Relaxed structures from a DFT study of AlMeCl2 adsorbed on bare Rh(111)

They can include metastable forms and reference structures, such as a clean host or a free molecule. Learned potentials proposed many of the starting structures, and made any amorphous part.

A slab (AlCCl2H3Rh64), relaxed in r2SCAN+rVV10 with the first 32 atoms held:
71
Lattice="10.7142 0 0 -5.3571 9.2788 0 0 0 27" pbc="T T F"
Rh 0 1.546 5
Rh 2.679 1.546 5
Rh 5.357 1.546 5
Rh 8.036 1.546 5
Rh -1.339 3.866 5
Rh 1.339 3.866 5
Rh 4.018 3.866 5
Rh 6.696 3.866 5
Rh -2.679 6.186 5
Rh 0 6.186 5
Rh 2.679 6.186 5
Rh 5.357 6.186 5
Rh -4.018 8.506 5
Rh -1.339 8.506 5
Rh 1.339 8.506 5
Rh 4.018 8.506 5
Rh 1.339 0.773 7.187
Rh 4.018 0.773 7.187
Rh 6.696 0.773 7.187
Rh 9.375 0.773 7.187
Rh 0 3.093 7.187
Rh 2.679 3.093 7.187
Rh 5.357 3.093 7.187
Rh 8.036 3.093 7.187
Rh -1.339 5.413 7.187
Rh 1.339 5.413 7.187
Rh 4.018 5.413 7.187
Rh 6.696 5.413 7.187
Rh -2.679 7.732 7.187
Rh 0 7.732 7.187
Rh 2.679 7.732 7.187
Rh 5.357 7.732 7.187
Rh 2.67 0.002 9.341
Rh 5.353 0.002 9.335
Rh 8.034 0.002 9.339
Rh 1.332 2.318 9.33
Rh 4.011 2.325 9.335
Rh 6.697 2.325 9.334
Rh 9.376 2.315 9.33
Rh -0.005 4.644 9.33
Rh 5.353 4.638 9.313
Rh 2.678 4.65 9.333
Rh 8.027 4.651 9.332
Rh -1.35 6.964 9.335
Rh 1.341 6.963 9.334
Rh -4.028 6.977 9.359
Rh 4.019 6.977 9.361
Rh 5.352 9.269 9.384
Rh -0.009 1.587 11.482
Rh 2.682 1.574 11.479
Rh 5.348 1.562 11.486
Rh 8.015 1.578 11.48
Rh -1.346 3.877 11.482
Rh 1.329 3.877 11.485
Rh 4.013 3.876 11.486
Rh 6.684 3.878 11.483
Rh -2.674 6.17 11.494
Rh -0.006 6.186 11.485
Rh 2.66 6.173 11.491
Rh 5.352 6.163 11.499
Rh -1.325 8.512 11.481
Rh 1.306 8.512 11.481
Rh -3.989 8.52 11.582
Rh 3.971 8.524 11.59
Al 5.316 7.271 13.709
Cl -3.667 8.708 13.979
Cl 3.587 8.718 13.973
H 4.415 5.316 15.074
H 6.182 5.303 15.078
C 5.303 5.948 15.139
H 5.304 6.446 16.113

A slab (AlCCl2H3Rh64), relaxed in r2SCAN+rVV10 with the first 32 atoms held:
71
Lattice="10.7142 0 0 -5.3571 9.2788 0 0 0 27" pbc="T T F"
Rh 0 1.546 5
Rh 2.679 1.546 5
Rh 5.357 1.546 5
Rh 8.036 1.546 5
Rh -1.339 3.866 5
Rh 1.339 3.866 5
Rh 4.018 3.866 5
Rh 6.696 3.866 5
Rh -2.679 6.186 5
Rh 0 6.186 5
Rh 2.679 6.186 5
Rh 5.357 6.186 5
Rh -4.018 8.506 5
Rh -1.339 8.506 5
Rh 1.339 8.506 5
Rh 4.018 8.506 5
Rh 1.339 0.773 7.187
Rh 4.018 0.773 7.187
Rh 6.696 0.773 7.187
Rh 9.375 0.773 7.187
Rh 0 3.093 7.187
Rh 2.679 3.093 7.187
Rh 5.357 3.093 7.187
Rh 8.036 3.093 7.187
Rh -1.339 5.413 7.187
Rh 1.339 5.413 7.187
Rh 4.018 5.413 7.187
Rh 6.696 5.413 7.187
Rh -2.679 7.732 7.187
Rh 0 7.732 7.187
Rh 2.679 7.732 7.187
Rh 5.357 7.732 7.187
Rh -0.004 0.007 9.328
Rh 2.676 0.003 9.326
Rh 5.353 0 9.325
Rh 8.03 0.002 9.326
Rh -1.337 2.328 9.337
Rh 1.327 2.33 9.338
Rh 4.01 2.324 9.326
Rh 6.695 2.323 9.326
Rh -2.671 4.644 9.336
Rh 2.662 4.644 9.337
Rh 5.352 4.64 9.328
Rh -1.336 6.95 9.348
Rh -4.015 6.958 9.327
Rh 1.327 6.951 9.348
Rh 4.007 6.958 9.328
Rh -0.006 4.641 9.417
Rh -0.007 1.522 11.475
Rh 2.68 1.525 11.476
Rh 8.018 1.53 11.478
Rh 5.351 1.551 11.479
Rh 4.038 3.875 11.476
Rh 6.663 3.872 11.475
Rh -2.717 6.207 11.48
Rh 2.694 6.203 11.477
Rh 5.346 6.196 11.481
Rh -4.032 8.509 11.48
Rh -1.364 8.537 11.471
Rh 1.347 8.533 11.471
Rh 4.015 8.505 11.483
Rh -1.419 3.83 11.575
Rh 1.41 3.823 11.585
Rh -0.01 6.273 11.633
Al -0.012 4.702 13.48
H -0.041 7.61 13.537
C -0.01 6.633 14.043
Cl -1.802 3.617 14.123
Cl 1.774 3.617 14.129
H 0.904 6.652 14.645
H -0.903 6.619 14.677

A slab (AlCCl2H3Rh64), relaxed in rev-vdW-DF2 with the first 32 atoms held:
71
Lattice="10.7806 0 0 -5.3903 9.3363 0 0 0 27.1674" pbc="T T F"
Rh 0 1.556 5.031
Rh 2.696 1.556 5.031
Rh 5.39 1.556 5.031
Rh 8.086 1.556 5.031
Rh -1.347 3.89 5.031
Rh 1.347 3.89 5.031
Rh 4.043 3.89 5.031
Rh 6.737 3.89 5.031
Rh -2.696 6.224 5.031
Rh 0 6.224 5.031
Rh 2.696 6.224 5.031
Rh 5.39 6.224 5.031
Rh -4.043 8.559 5.031
Rh -1.347 8.559 5.031
Rh 1.347 8.559 5.031
Rh 4.043 8.559 5.031
Rh 1.347 0.778 7.232
Rh 4.043 0.778 7.232
Rh 6.737 0.778 7.232
Rh 9.433 0.778 7.232
Rh 0 3.112 7.232
Rh 2.696 3.112 7.232
Rh 5.39 3.112 7.232
Rh 8.086 3.112 7.232
Rh -1.347 5.447 7.232
Rh 1.347 5.447 7.232
Rh 4.043 5.447 7.232
Rh 6.738 5.447 7.232
Rh -2.696 7.78 7.232
Rh 0 7.78 7.232
Rh 2.696 7.78 7.232
Rh 5.39 7.78 7.232
Rh -1.353 2.341 9.4
Rh 1.341 2.342 9.396
Rh 4.036 2.338 9.395
Rh 6.732 2.334 9.393
Rh -2.696 4.671 9.387
Rh 0.001 4.685 9.412
Rh 2.682 4.684 9.411
Rh 5.381 4.672 9.389
Rh -1.336 7 9.417
Rh 1.337 6.999 9.443
Rh 4.022 7.003 9.409
Rh 6.735 7.003 9.392
Rh -2.693 9.332 9.398
Rh -0.011 9.331 9.383
Rh 2.694 9.333 9.38
Rh 5.381 9.335 9.393
Rh -2.733 6.235 11.547
Rh -0.005 1.551 11.559
Rh 2.688 1.554 11.561
Rh 5.383 1.561 11.559
Rh 8.07 1.554 11.562
Rh -1.365 3.868 11.551
Rh 1.349 3.863 11.551
Rh 4.044 3.873 11.555
Rh 6.726 3.889 11.553
Rh 5.398 6.229 11.55
Rh -4.055 8.565 11.56
Rh -1.365 8.577 11.572
Rh 1.341 8.607 11.559
Rh 4.041 8.578 11.553
Rh 2.722 6.209 11.658
Rh -0.068 6.193 11.76
Al 1.027 7.351 13.639
H -0.771 4.587 13.725
C -0.524 5.665 13.816
Cl 2.918 6.218 14.116
H -1.405 6.197 14.198
H 0.237 5.634 14.631
Cl 0.466 8.542 15.304

A slab (AlCCl2H3Rh64), relaxed in vdW-DF2 with the first 32 atoms held:
71
Lattice="11.1738 0 0 -5.5869 9.6768 0 0 0 28.1583" pbc="T T F"
Rh 0 1.612 5.215
Rh 2.794 1.612 5.215
Rh 5.587 1.612 5.215
Rh 8.381 1.612 5.215
Rh -1.396 4.032 5.215
Rh 1.396 4.032 5.215
Rh 4.19 4.032 5.215
Rh 6.983 4.032 5.215
Rh -2.794 6.451 5.215
Rh 0 6.451 5.215
Rh 2.794 6.451 5.215
Rh 5.587 6.451 5.215
Rh -4.19 8.871 5.215
Rh -1.396 8.871 5.215
Rh 1.396 8.871 5.215
Rh 4.19 8.871 5.215
Rh 1.396 0.806 7.495
Rh 4.19 0.806 7.495
Rh 6.983 0.806 7.495
Rh 9.777 0.806 7.495
Rh 0 3.226 7.495
Rh 2.794 3.226 7.495
Rh 5.587 3.226 7.495
Rh 8.381 3.226 7.495
Rh -1.396 5.645 7.495
Rh 1.396 5.645 7.495
Rh 4.19 5.645 7.495
Rh 6.983 5.645 7.495
Rh -2.794 8.064 7.495
Rh 0 8.064 7.495
Rh 2.794 8.064 7.495
Rh 5.587 8.064 7.495
Rh -1.401 2.425 9.734
Rh 1.389 2.431 9.733
Rh 4.183 2.422 9.733
Rh 6.978 2.417 9.73
Rh -2.791 4.842 9.723
Rh 5.577 4.843 9.727
Rh -4.19 7.259 9.73
Rh 4.167 7.258 9.748
Rh -2.79 9.671 9.734
Rh -0.009 9.668 9.717
Rh 2.791 9.67 9.719
Rh 5.578 9.675 9.73
Rh 0 4.865 9.763
Rh 2.778 4.858 9.754
Rh -1.378 7.252 9.763
Rh 1.382 7.255 9.793
Rh -0.006 1.61 11.977
Rh 2.786 1.611 11.98
Rh 5.581 1.614 11.977
Rh 8.361 1.607 11.983
Rh -1.42 4.008 11.959
Rh 1.394 4.006 11.97
Rh 4.194 4.01 11.971
Rh 6.973 4.029 11.971
Rh -2.828 6.457 11.965
Rh 5.601 6.455 11.966
Rh -4.202 8.879 11.977
Rh -1.419 8.891 11.983
Rh 1.389 8.91 11.996
Rh 4.194 8.892 11.965
Rh 2.828 6.428 12.084
Rh -0.073 6.431 12.295
Al 1.08 7.657 14.149
H -0.621 4.91 14.376
C -0.503 5.991 14.458
H -1.448 6.459 14.728
Cl 2.971 6.545 14.693
H 0.181 6.106 15.313
Cl 0.529 9.011 15.721
